Relaxed structures from a DFT study of Ru(hfac) adsorbed on Ru(0001)

They can include metastable forms and reference structures, such as a clean host or a free molecule. Learned potentials proposed many of the starting structures, and made any amorphous part.

A slab (C5F6HO2Ru101), relaxed in rev-vdW-DF2 with the first 50 atoms held:
115
Lattice="13.5531 0 0 -6.7765 11.7373 0 0 0 27.5" pbc="T T F"
Ru 0 1.565 6
Ru 2.711 1.565 6
Ru 5.421 1.565 6
Ru 8.132 1.565 6
Ru 10.842 1.565 6
Ru -1.355 3.912 6
Ru 1.355 3.912 6
Ru 4.066 3.912 6
Ru 6.777 3.912 6
Ru 9.487 3.912 6
Ru -2.711 6.26 6
Ru 0 6.26 6
Ru 2.711 6.26 6
Ru 5.421 6.26 6
Ru 8.132 6.26 6
Ru -4.066 8.607 6
Ru -1.355 8.607 6
Ru 1.355 8.607 6
Ru 4.066 8.607 6
Ru 6.776 8.607 6
Ru -5.421 10.955 6
Ru -2.711 10.955 6
Ru 0 10.955 6
Ru 2.711 10.955 6
Ru 5.421 10.955 6
Ru 1.355 0.782 8.138
Ru 4.066 0.782 8.138
Ru 6.777 0.782 8.138
Ru 9.487 0.782 8.138
Ru 12.198 0.782 8.138
Ru 0 3.13 8.138
Ru 2.711 3.13 8.138
Ru 5.421 3.13 8.138
Ru 8.132 3.13 8.138
Ru 10.843 3.13 8.138
Ru -1.355 5.477 8.138
Ru 1.355 5.477 8.138
Ru 4.066 5.477 8.138
Ru 6.777 5.477 8.138
Ru 9.487 5.477 8.138
Ru -2.711 7.825 8.138
Ru 0 7.825 8.138
Ru 2.711 7.825 8.138
Ru 5.421 7.825 8.138
Ru 8.132 7.825 8.138
Ru -4.066 10.172 8.138
Ru -1.355 10.172 8.138
Ru 1.355 10.172 8.138
Ru 4.066 10.172 8.138
Ru 6.777 10.172 8.138
Ru 0 1.57 10.283
Ru 2.711 1.556 10.257
Ru 5.42 1.563 10.268
Ru 8.133 1.567 10.277
Ru 10.841 1.565 10.27
Ru -1.352 3.913 10.284
Ru 1.356 3.914 10.28
Ru 4.062 3.911 10.275
Ru 6.78 3.913 10.275
Ru 9.485 3.912 10.273
Ru -2.72 6.261 10.28
Ru -0.01 6.266 10.258
Ru 2.707 6.257 10.277
Ru 5.417 6.258 10.284
Ru 8.127 6.26 10.278
Ru -4.068 8.608 10.277
Ru -1.358 8.611 10.272
Ru 1.352 8.61 10.268
Ru 4.068 8.611 10.275
Ru 6.773 8.606 10.277
Ru -5.426 10.949 10.282
Ru -2.709 10.953 10.273
Ru -0.001 10.954 10.276
Ru 2.712 10.955 10.278
Ru 5.421 10.955 10.274
Ru 1.36 0.755 12.34
Ru 4.07 0.778 12.341
Ru 6.78 0.781 12.337
Ru 9.486 0.782 12.34
Ru 12.2 0.785 12.341
Ru 5.435 3.122 12.341
Ru 8.134 3.127 12.345
Ru 10.847 3.132 12.341
Ru -1.378 5.497 12.341
Ru 6.771 5.473 12.342
Ru 9.482 5.472 12.341
Ru -2.711 7.829 12.34
Ru -0.003 7.829 12.339
Ru 2.711 7.841 12.34
Ru 5.414 7.819 12.342
Ru 8.127 7.823 12.343
Ru -4.061 10.17 12.34
Ru -1.355 10.173 12.344
Ru 1.355 10.176 12.338
Ru 4.065 10.177 12.344
Ru 6.77 10.171 12.341
Ru 2.823 3.048 12.397
Ru -0.077 3.088 12.381
Ru 4.059 5.476 12.368
Ru 1.338 5.61 12.395
Ru 1.601 4.05 14.155
O 0.126 3.198 15.285
O 2.503 4.518 15.894
F 12.317 1.122 16.502
F 11.242 3.022 16.589
C 0.059 3.106 16.56
C -1.208 2.37 17.02
C 2.132 4.26 17.092
C 0.977 3.587 17.492
F 4.345 4.253 17.943
C 3.12 4.785 18.143
F 3.229 6.128 18.053
F -1.281 2.267 18.364
H 0.788 3.436 18.55
F 2.734 4.481 19.402

A slab (C5F6HO2Ru101), relaxed in rev-vdW-DF2 with the first 50 atoms held:
115
Lattice="13.5531 0 0 -6.7765 11.7373 0 0 0 27.5" pbc="T T F"
Ru 0 1.565 6
Ru 2.711 1.565 6
Ru 5.421 1.565 6
Ru 8.132 1.565 6
Ru 10.842 1.565 6
Ru -1.355 3.912 6
Ru 1.355 3.912 6
Ru 4.066 3.912 6
Ru 6.777 3.912 6
Ru 9.487 3.912 6
Ru -2.711 6.26 6
Ru 0 6.26 6
Ru 2.711 6.26 6
Ru 5.421 6.26 6
Ru 8.132 6.26 6
Ru -4.066 8.607 6
Ru -1.355 8.607 6
Ru 1.355 8.607 6
Ru 4.066 8.607 6
Ru 6.776 8.607 6
Ru -5.421 10.955 6
Ru -2.711 10.955 6
Ru 0 10.955 6
Ru 2.711 10.955 6
Ru 5.421 10.955 6
Ru 1.355 0.782 8.138
Ru 4.066 0.782 8.138
Ru 6.777 0.782 8.138
Ru 9.487 0.782 8.138
Ru 12.198 0.782 8.138
Ru 0 3.13 8.138
Ru 2.711 3.13 8.138
Ru 5.421 3.13 8.138
Ru 8.132 3.13 8.138
Ru 10.843 3.13 8.138
Ru -1.355 5.477 8.138
Ru 1.355 5.477 8.138
Ru 4.066 5.477 8.138
Ru 6.777 5.477 8.138
Ru 9.487 5.477 8.138
Ru -2.711 7.825 8.138
Ru 0 7.825 8.138
Ru 2.711 7.825 8.138
Ru 5.421 7.825 8.138
Ru 8.132 7.825 8.138
Ru -4.066 10.172 8.138
Ru -1.355 10.172 8.138
Ru 1.355 10.172 8.138
Ru 4.066 10.172 8.138
Ru 6.777 10.172 8.138
Ru 0.003 1.57 10.269
Ru 2.709 1.574 10.267
Ru 5.419 1.566 10.277
Ru 8.133 1.565 10.276
Ru 10.841 1.571 10.266
Ru -1.353 3.914 10.275
Ru 1.359 3.911 10.275
Ru 4.062 3.911 10.269
Ru 6.777 3.902 10.273
Ru 9.491 3.905 10.272
Ru 5.422 6.247 10.258
Ru -2.707 6.271 10.28
Ru -0.007 6.265 10.275
Ru 2.713 6.255 10.264
Ru 8.135 6.276 10.29
Ru -4.083 8.595 10.305
Ru -1.357 8.601 10.27
Ru 1.349 8.605 10.275
Ru 4.069 8.606 10.276
Ru 6.766 8.613 10.28
Ru -5.405 10.96 10.26
Ru -2.708 10.951 10.274
Ru 0.011 10.956 10.276
Ru 2.713 10.953 10.278
Ru 5.416 10.954 10.267
Ru 1.347 0.819 12.332
Ru 4.072 0.813 12.325
Ru 6.789 0.792 12.325
Ru 9.501 0.777 12.334
Ru 12.198 0.794 12.335
Ru -0.001 3.139 12.338
Ru 2.712 3.136 12.346
Ru 5.416 3.12 12.335
Ru 8.134 3.099 12.323
Ru 10.856 3.123 12.332
Ru 6.748 5.44 12.33
Ru 9.515 5.428 12.322
Ru -1.331 5.464 12.335
Ru 1.354 5.478 12.333
Ru 4.059 5.474 12.334
Ru 0.018 7.802 12.342
Ru 2.692 7.814 12.337
Ru -1.306 10.193 12.318
Ru 1.391 10.17 12.331
Ru 5.284 7.747 12.396
Ru -4.032 10.198 12.367
Ru 4.074 10.165 12.377
Ru 6.769 10.351 12.377
Ru 8.151 7.733 12.489
Ru -2.718 7.839 12.498
Ru 6.433 8.876 14.118
O -3.659 10.069 14.356
C 8.645 7.4 14.605
C -3.436 7.656 14.601
C -2.915 8.98 14.554
F 9.217 5.061 14.8
F -0.992 10.354 14.938
F 7.093 5.594 15.046
H -2.801 6.92 15.103
C 8.359 6.048 15.261
O 7.837 8.31 15.279
C -1.679 9.261 15.407
F -0.805 8.229 15.459
F 8.535 6.089 16.593
F -2.043 9.552 16.672

A slab (C5F6HO2Ru101), relaxed in rev-vdW-DF2 with the first 50 atoms held:
115
Lattice="13.5531 0 0 -6.7765 11.7373 0 0 0 27.5" pbc="T T F"
Ru 0 1.565 6
Ru 2.711 1.565 6
Ru 5.421 1.565 6
Ru 8.132 1.565 6
Ru 10.842 1.565 6
Ru -1.355 3.912 6
Ru 1.355 3.912 6
Ru 4.066 3.912 6
Ru 6.777 3.912 6
Ru 9.487 3.912 6
Ru -2.711 6.26 6
Ru 0 6.26 6
Ru 2.711 6.26 6
Ru 5.421 6.26 6
Ru 8.132 6.26 6
Ru -4.066 8.607 6
Ru -1.355 8.607 6
Ru 1.355 8.607 6
Ru 4.066 8.607 6
Ru 6.776 8.607 6
Ru -5.421 10.955 6
Ru -2.711 10.955 6
Ru 0 10.955 6
Ru 2.711 10.955 6
Ru 5.421 10.955 6
Ru 1.355 0.782 8.138
Ru 4.066 0.782 8.138
Ru 6.777 0.782 8.138
Ru 9.487 0.782 8.138
Ru 12.198 0.782 8.138
Ru 0 3.13 8.138
Ru 2.711 3.13 8.138
Ru 5.421 3.13 8.138
Ru 8.132 3.13 8.138
Ru 10.843 3.13 8.138
Ru -1.355 5.477 8.138
Ru 1.355 5.477 8.138
Ru 4.066 5.477 8.138
Ru 6.777 5.477 8.138
Ru 9.487 5.477 8.138
Ru -2.711 7.825 8.138
Ru 0 7.825 8.138
Ru 2.711 7.825 8.138
Ru 5.421 7.825 8.138
Ru 8.132 7.825 8.138
Ru -4.066 10.172 8.138
Ru -1.355 10.172 8.138
Ru 1.355 10.172 8.138
Ru 4.066 10.172 8.138
Ru 6.777 10.172 8.138
Ru 0 1.562 10.277
Ru 2.709 1.562 10.275
Ru 5.421 1.563 10.293
Ru 8.133 1.562 10.274
Ru 10.842 1.562 10.276
Ru -1.355 3.915 10.275
Ru 1.355 3.91 10.27
Ru 4.069 3.904 10.281
Ru 6.773 3.906 10.279
Ru 9.486 3.91 10.27
Ru -2.705 6.259 10.27
Ru -0.007 6.26 10.27
Ru 2.708 6.264 10.267
Ru 5.42 6.261 10.27
Ru 8.133 6.262 10.265
Ru -4.061 8.611 10.281
Ru -1.356 8.607 10.276
Ru 1.348 8.612 10.28
Ru 4.066 8.606 10.274
Ru 6.775 8.606 10.275
Ru -5.422 10.955 10.274
Ru -2.713 10.956 10.281
Ru 0 10.956 10.281
Ru 2.709 10.957 10.272
Ru 5.421 10.956 10.268
Ru 1.348 0.781 12.345
Ru 4.049 0.764 12.339
Ru 6.795 0.764 12.339
Ru 9.493 0.782 12.345
Ru 12.198 0.786 12.338
Ru -0.001 3.127 12.337
Ru 2.676 3.131 12.335
Ru 8.167 3.13 12.335
Ru 10.844 3.127 12.336
Ru -1.356 5.472 12.345
Ru 1.348 5.481 12.336
Ru 9.497 5.479 12.338
Ru -2.71 7.821 12.34
Ru 0.001 7.822 12.34
Ru 2.689 7.838 12.347
Ru 8.152 7.837 12.346
Ru -4.07 10.173 12.341
Ru -1.355 10.161 12.339
Ru 1.359 10.173 12.341
Ru 4.063 10.175 12.342
Ru 6.778 10.177 12.343
Ru 5.422 3.109 12.415
Ru 3.942 5.428 12.377
Ru 6.907 5.423 12.376
Ru 5.419 7.949 12.412
Ru 5.427 6.2 14.061
O 5.425 3.584 14.557
F 4.322 1.07 15.308
F 6.517 1.058 15.308
C 5.43 3.136 15.743
C 5.422 1.601 15.903
O 5.437 6.174 16.067
C 5.444 3.907 16.919
C 5.448 5.297 16.999
F 5.419 1.199 17.186
H 5.452 3.368 17.861
C 5.465 5.956 18.393
F 6.557 6.74 18.522
F 4.372 6.733 18.552
F 5.482 5.054 19.4

A slab (C5F6HO2Ru101), relaxed in rev-vdW-DF2 with the first 50 atoms held:
115
Lattice="13.5531 0 0 -6.7765 11.7373 0 0 0 27.5" pbc="T T F"
Ru 0 1.565 6
Ru 2.711 1.565 6
Ru 5.421 1.565 6
Ru 8.132 1.565 6
Ru 10.842 1.565 6
Ru -1.355 3.912 6
Ru 1.355 3.912 6
Ru 4.066 3.912 6
Ru 6.777 3.912 6
Ru 9.487 3.912 6
Ru -2.711 6.26 6
Ru 0 6.26 6
Ru 2.711 6.26 6
Ru 5.421 6.26 6
Ru 8.132 6.26 6
Ru -4.066 8.607 6
Ru -1.355 8.607 6
Ru 1.355 8.607 6
Ru 4.066 8.607 6
Ru 6.776 8.607 6
Ru -5.421 10.955 6
Ru -2.711 10.955 6
Ru 0 10.955 6
Ru 2.711 10.955 6
Ru 5.421 10.955 6
Ru 1.355 0.782 8.138
Ru 4.066 0.782 8.138
Ru 6.777 0.782 8.138
Ru 9.487 0.782 8.138
Ru 12.198 0.782 8.138
Ru 0 3.13 8.138
Ru 2.711 3.13 8.138
Ru 5.421 3.13 8.138
Ru 8.132 3.13 8.138
Ru 10.843 3.13 8.138
Ru -1.355 5.477 8.138
Ru 1.355 5.477 8.138
Ru 4.066 5.477 8.138
Ru 6.777 5.477 8.138
Ru 9.487 5.477 8.138
Ru -2.711 7.825 8.138
Ru 0 7.825 8.138
Ru 2.711 7.825 8.138
Ru 5.421 7.825 8.138
Ru 8.132 7.825 8.138
Ru -4.066 10.172 8.138
Ru -1.355 10.172 8.138
Ru 1.355 10.172 8.138
Ru 4.066 10.172 8.138
Ru 6.777 10.172 8.138
Ru -1.375 8.618 10.248
Ru 0.004 1.55 10.257
Ru 2.708 1.579 10.278
Ru 5.425 1.567 10.268
Ru 8.131 1.568 10.272
Ru 10.835 1.567 10.273
Ru -1.369 3.938 10.271
Ru 1.354 3.903 10.305
Ru 4.072 3.923 10.257
Ru 6.783 3.911 10.269
Ru 9.48 3.917 10.272
Ru -0.004 6.25 10.265
Ru -2.708 6.269 10.265
Ru 2.714 6.259 10.283
Ru 5.432 6.268 10.275
Ru 8.132 6.26 10.284
Ru -4.078 8.612 10.283
Ru 1.354 8.613 10.263
Ru 4.062 8.602 10.279
Ru 6.775 8.609 10.278
Ru 5.413 10.947 10.274
Ru -5.419 10.96 10.281
Ru -2.71 10.959 10.277
Ru -0.001 10.956 10.278
Ru 2.714 10.956 10.284
Ru 4.079 0.783 12.343
Ru 6.78 0.784 12.334
Ru 9.486 0.79 12.337
Ru 12.181 0.759 12.334
Ru 5.429 3.126 12.339
Ru 8.126 3.126 12.345
Ru 10.82 3.122 12.337
Ru 4.135 5.464 12.333
Ru 6.792 5.471 12.34
Ru 9.478 5.476 12.34
Ru 5.426 7.831 12.339
Ru 8.119 7.832 12.34
Ru -2.748 7.857 12.325
Ru -0.027 7.864 12.342
Ru -4.061 10.18 12.338
Ru -1.372 10.203 12.333
Ru 1.36 10.2 12.336
Ru 4.071 10.172 12.336
Ru 6.777 10.181 12.338
Ru 1.366 0.787 12.376
Ru -0.16 3.009 12.355
Ru 2.866 3.073 12.417
Ru -1.341 5.468 12.45
Ru 1.416 5.544 12.409
Ru 2.7 7.769 12.373
Ru 1.205 3.531 14.088
O 1.711 6.9 14.157
C -0.75 6.906 14.424
C 0.534 7.591 14.366
C -0.919 5.464 14.625
H -1.577 7.529 14.783
F 1.637 9.671 14.896
O 0.156 4.774 15.126
F -3.268 5.771 15.129
C 0.698 8.759 15.327
F 11.121 3.755 15.358
C -2.14 5.074 15.465
F -0.454 9.447 15.503
F 1.117 8.337 16.537
F -1.921 5.325 16.778
